Hexagonal Sc3PtGa5 from first principles

The starting structure is a guess, made by putting other elements into another crystal's structure, and relaxing or resizing it with learned potentials.

We optimised the atoms and lattice with plane-wave r2SCAN in our DFT code, keeping the symmetry. For comparison we relaxed it with the hybrid HSE06 (our DFT code) and PBEsol (our DFT code).

Computing times, on virtual CPUs of a shared AMD EPYC server
Method | k-points | One run
r2SCAN (our DFT code) | 6×6×8 | 58 s on 1 CPU
PBEsol (our DFT code) | 6×6×8 | 33 s on 1 CPU
MS-B86bl (VASP) | 6×6×8 | not given
r2SCAN+D3(BJ) (our DFT code) | 6×6×8 | 31 s on 1 CPU
HSE06 (our DFT code) | 6×6×8 | 46 s on 8 CPUs
HISS+SOC (our DFT code) | 6×6×8 | 4.4 min on 16 CPUs
One run is the wall time to compute the 9-atom cell from scratch, at fixed geometry with those k-points, plus any analysis of its bands, orbitals and charges, which differs between methods.

The resistivity is only the part that phonons cause in a perfect, ordered crystal, by the Boltzmann equation with harmonic phonons and no thermal expansion. In tests, half of 74 compounds measured 1.1 to 2 times r2SCAN's value, or 1.2 to 2.1 times PBEsol's, in part from their defects. A quarter measured more, carbides often several times as much, and a few about a third less than was computed. Spin-orbit coupling is left out, and can matter with Pt: in tests with Ta, W, Re, Ir and Pt, leaving it out put the resistivity 4 to 36% low. The mean over directions is the inverse of the mean conductivity, and is near a polycrystal's value. HSE06 tends to make a metal's bands too wide and its moments too large, so a GGA is often nearer to measurement.

Property | r2SCAN | HSE06 | PBEsol
Formation energy (eV/atom) | −0.883 | −0.912 | −0.839
Volume per atom (Å³) | 17.40 | 17.50 | 17.07
Resistivity from phonons at 300 K (mean over directions), in μΩ cm | 28.0 | n/a | 26.4
Bulk modulus (GPa) | n/a | n/a | 111

It has no band gap in r2SCAN, and the states at the Fermi level are mainly Sc d. It has none in HSE06 or HISS+SOC either.

At 0 K, r2SCAN finds no imaginary vibration in a supercell of 108 atoms.

The crystal is hexagonal (P-62m). Its primitive cell in extended XYZ format, in Å:
9
Lattice="6.6459 0 0 -3.323 5.7556 0 0 0 4.0935" pbc="T T T"
Sc 2.794 0 0
Sc 1.926 3.336 0
Sc -1.397 2.42 0
Ga 0 3.837 2.047
Ga 3.323 1.919 2.047
Ga 5.005 0 2.047
Ga 0.82 1.421 2.047
Ga -2.502 4.334 2.047
Pt 0 0 0